Relaxed structures: amorphous Hf77Mg23 oxide

A learned potential made each cell by melting and quenching, and DFT then relaxed it at 0 K.

A cell of the glass, with its volume free (Hf28Mg9O65), relaxed in r2SCAN+rVV10:
102
Lattice="10.8392 0 0 0 10.8392 0 0 0 10.8392" pbc="T T T"
Mg 8.014 4.156 0.086
Mg 6.766 8.887 0.111
Mg 2.589 7.632 0.237
Mg 2.726 4.783 0.306
Hf 5.439 5.947 0.333
O 1.169 6.204 0.308
O 5.497 1.41 0.645
O 9.88 4.444 0.577
O 7.61 10.569 0.61
Hf 4.015 10.709 0.573
O 4.507 4.227 0.785
O 9.911 9.384 0.796
O 0.55 1.598 1.093
O 2.448 9.526 1.145
O 7.849 2.345 1.171
O 6.929 5.126 1.482
O 4.249 7.234 1.465
Hf 0.682 10.449 1.475
O 3.052 1.415 1.693
O 1.68 4.034 1.662
O 6.943 7.878 1.907
Hf 4.524 2.709 2.02
Hf 0.254 5.478 1.974
O 5.275 10.11 2.154
Hf 6.991 0.686 2.338
O 9.302 6.465 2.288
Hf 9.053 8.451 2.417
Mg 8.927 3.231 2.737
Hf 1.473 2.437 2.828
O 0.182 8.839 2.899
Hf 5.001 8.282 3.051
Hf 7.41 6.076 3.184
O 8.206 10.097 3.244
O 0.334 0.747 3.439
O 5.725 1.927 3.381
O 10.691 3.954 3.371
O 3.38 3.402 3.504
O 1.22 6.358 3.564
O 8.202 1.726 3.729
O 7.868 4.386 4.111
O 5.672 6.62 4.123
O 3.272 8.788 4.064
O 8.287 7.665 4.295
O 2.921 0.859 4.541
Hf 9.366 0.313 4.598
Hf 1.316 8.47 4.576
O 5.726 9.337 4.828
Mg 6.795 2.656 4.914
O 1.435 2.85 4.956
Hf 1.029 4.934 5.042
O 10.793 9.844 5.265
Hf 3.62 2.811 5.431
Hf 4.05 10.318 5.493
O 5.386 3.815 5.72
Hf 1.146 0.879 5.781
O 10.097 1.745 5.831
Hf 7.467 8.761 5.821
Mg 8.493 4.635 5.938
Mg 5.277 5.773 5.901
O 1.146 7.06 5.941
O 4.953 1.24 6.126
O 8.193 10.533 6.109
O 2.743 4.627 6.179
O 10.293 5.144 6.178
O 2.147 9.794 6.245
O 7.902 2.883 6.698
O 2.582 1.746 7.034
O 7.026 5.45 7.016
O 8.768 7.634 6.997
O 4.234 6.586 7.417
Hf 10.615 6.913 7.384
O 6.358 8.226 7.427
O 4.129 10.079 7.61
O 0.348 0.513 7.727
Hf 9.426 1.825 7.769
Hf 6.51 3.665 8.036
Hf 4.248 1.313 8.132
O 4.436 3.471 8.209
Hf 3.075 5.069 8.213
O 1.21 5.853 8.36
O 0.182 8.668 8.383
Hf 1.816 10.019 8.404
Hf 7.569 6.813 8.549
Hf 4.631 8.265 8.588
O 6.118 1.612 8.663
O 9.442 5.823 8.813
O 10.637 2.901 8.876
O 8.688 0.387 9.02
O 8.084 2.959 9.302
O 2.752 8.525 9.329
O 2.985 0.696 9.63
O 6.696 5.055 9.602
Hf 9.747 9.642 9.623
O 2.021 3.789 9.659
Hf 0.108 4.722 9.703
O 8.353 8.252 9.798
O 5.99 7.409 9.857
Mg 1.232 1.859 10.018
O 3.712 6.049 9.953
O 5.17 9.769 10.097
O 0.688 10.567 10.158
Hf 7.281 1.322 10.271

A cell of the glass, with its volume free (Hf28Mg9O65), relaxed in r2SCAN+rVV10:
102
Lattice="10.668 0 0 0 10.668 0 0 0 10.668" pbc="T T T"
Mg 6.159 2.797 0.159
O 0.599 9.488 0.403
O 2.709 1.195 0.454
O 8.096 1.587 0.589
O 8.438 8.974 0.739
O 7.338 6.431 0.905
Hf 6.383 8.274 0.911
O 4.115 9.408 0.889
O 10.542 7.102 0.959
O 5.493 1.091 1.094
O 9.681 4.364 1.055
Hf 0.805 5.322 1.312
Hf 2.326 8.399 1.331
Hf 5.347 5.371 1.439
O 1.57 3.368 1.517
O 2.681 6.364 1.635
O 6.619 3.915 1.793
Mg 8.248 5.166 2.108
Hf 9.945 9.151 2.162
O 10.437 0.501 2.349
Hf 7.279 0.886 2.347
Hf 1.53 1.541 2.307
Hf 4.319 0.128 2.52
O 5.564 7.11 2.473
O 6.161 9.608 2.552
O 2.316 10.27 2.645
O 4.166 4.678 2.924
O 0.927 8.227 2.928
O 3.432 1.914 2.983
O 3.405 8.029 3.295
O 1.051 5.249 3.439
O 9.141 7.728 3.45
O 8.477 10.187 3.41
O 8.364 2.125 3.52
O 5.788 1.336 3.751
Hf 2.947 6.05 3.842
O 8.978 5.008 3.952
O 0.871 2.031 4.114
Hf 4.535 3.104 4.148
Hf 5.306 8.187 4.167
Hf 9.831 0.933 4.406
Hf 10.466 6.506 4.468
Hf 2.107 9.162 4.498
O 4.144 10.021 4.552
O 6.135 4.258 4.75
O 6.964 7.126 4.916
O 0.217 9.885 4.872
Hf 8.003 3.526 4.976
Hf 8.228 8.748 4.968
Mg 1.031 3.693 5.139
O 3.052 4.258 5.144
O 1.681 7.236 5.124
O 4.458 6.664 5.235
O 6.402 9.431 5.489
O 9.658 2.52 5.81
Hf 5.588 0.576 5.921
O 4.048 1.926 5.887
O 0.051 5.229 6.039
O 8.839 10.444 6.042
O 6.895 2.031 6.201
O 9.523 7.648 6.155
Hf 6.054 5.812 6.281
O 2.107 9.645 6.512
O 7.918 4.742 6.675
O 1.574 2.702 6.825
Hf 3.443 3.614 7.138
Hf 10.363 9.577 7.054
Mg 2.559 0.832 7.285
O 5.333 4.271 7.436
Hf 9.419 5.798 7.445
Hf 10.433 2.388 7.691
O 4.948 10.391 7.653
O 6.789 6.906 7.787
O 0.556 0.496 7.922
Mg 6.871 2.941 7.998
O 2.755 5.179 8.016
O 4.124 7.436 8.095
Mg 5.777 8.564 8.108
Hf 2.514 8.517 8.151
O 0.508 8.075 8.272
O 9.96 4.181 8.527
O 8.68 1.864 8.596
O 3.345 2.187 8.695
O 9.089 9.6 8.721
O 2.792 10.236 9.058
O 8.997 6.598 9.235
O 6.028 1.587 9.258
Mg 7.762 0.31 9.477
Hf 3.458 6.035 9.644
Mg 7.132 5.988 9.594
O 7.364 4.016 9.708
Hf 4.61 0.3 9.821
Mg 1.166 0.363 9.926
O 0.47 2.288 9.858
O 6.184 9.511 9.865
Hf 9.899 8.173 9.956
O 2.4 7.683 10.062
O 1.677 5.005 10.233
Hf 2.426 3.096 10.323
Hf 9.115 3.132 10.259
O 5.248 6.725 10.437
O 4.244 4.221 10.662
